Relaxed surfaces of SLu2Se2 (R-3m)

Miller indices refer to the conventional cell with roughly a = 3.9 Å, c = 28.3 Å. A slab's termination, or an adsorbate's site, needn't be the most stable one. Unless it was free, the lattice is the bulk crystal's, which may come from another functional.

A (0001) slab (4 Lu, 2 S and 4 Se atoms), relaxed in r2SCAN+rVV10:
10
Lattice="3.9446 0 0 -1.9723 3.4161 0 0 0 30.9503" pbc="T T F"
Se 0 0 7.639
Lu 1.972 1.139 9.037
S 0 2.277 10.768
Lu 0 0 12.498
Se 1.972 1.139 13.897
Se 0 2.277 17.053
Lu 0 0 18.453
S 1.972 1.139 20.182
Lu 0 2.277 21.914
Se 0 0 23.311

A (0001) slab (6 Lu, 3 S and 6 Se atoms), relaxed in r2SCAN+rVV10 with the first 5 atoms held:
15
Lattice="3.9446 0 0 -1.9723 3.4161 0 0 0 40.3582" pbc="T T F"
Se 0 2.277 17.028
Lu 0 0 18.455
S 1.972 1.139 20.179
Lu 0 2.277 21.904
Se 0 0 23.33
Se 0 0 7.62
Lu 1.972 1.139 9.019
S 0 2.277 10.749
Lu 0 0 12.476
Se 1.972 1.139 13.876
Se 1.972 1.139 26.482
Lu 0 2.277 27.883
S 0 0 29.61
Lu 1.972 1.139 31.339
Se 0 2.277 32.738
